Relaxed crystal structures

Li2In4S5 (P-3m1), relaxed in r2SCAN+rVV10:
{"group": "P-3m1", "cell": {"a": 3.895, "c": 19.816}, "sites": [["S", "1a", 0, 0, 0], ["Li", "2d", "1/3", "2/3", 0.0383], ["S", "2d", "1/3", "2/3", 0.1687], ["In", "2c", 0, 0, 0.2262], ["In", "2c", 0, 0, 0.367], ["S", "2d", "1/3", "2/3", 0.4253]]}

HgIn2S2 (P-3m1), relaxed in r2SCAN+rVV10:
{"group": "P-3m1", "cell": {"a": 3.843, "c": 21.605}, "sites": [["Hg", "2d", "1/3", "2/3", 0.0546], ["S", "2d", "2/3", "1/3", 0.1903], ["In", "2d", "1/3", "2/3", 0.2456], ["In", "2d", "1/3", "2/3", 0.3747], ["S", "2d", "2/3", "1/3", 0.4296]]}

HgIn2S2 (P-6m2), relaxed in r2SCAN+rVV10:
{"group": "P-6m2", "cell": {"a": 3.83, "c": 11.063}, "sites": [["In", "2g", 0, 0, 0.126], ["S", "2h", "1/3", "2/3", 0.2345], ["Hg", "1b", 0, 0, 0.5]]}

HgIn2Se2 (P63/mmc), relaxed in r2SCAN+rVV10:
{"group": "P6_3/mmc", "cell": {"a": 3.989, "c": 22.218}, "sites": [["Hg", "2a", 0, 0, 0], ["In", "4f", "1/3", "2/3", 0.1873], ["Se", "4f", "2/3", "1/3", 0.1292]]}

LiIn2SbS2 (I-4m2), relaxed in r2SCAN:
{"group": "I-4m2", "cell": {"a": 4.311, "c": 17.126}, "sites": [["Li", "2a", 0, 0, 0], ["S", "4f", 0, 0.5, 0.0691], ["In", "4e", 0, 0, 0.3513], ["Sb", "2d", 0, 0.5, 0.75]]}
